Relaxed crystal structures

Rb2CuInCl6 (R3), relaxed in r2SCAN+rVV10:
{"group": "R3", "cell": {"a": 7.213, "c": 17.456}, "sites": [["In", "3a", 0, 0, 0], ["Cu", "3a", 0, 0, 0.4531], ["Rb", "3a", 0, 0, 0.2536], ["Rb", "3a", 0, 0, 0.756], ["Cl", "9b", 0.119, 0.3167, 0.0964], ["Cl", "9b", 0.8676, 0.6655, 0.9271]]}
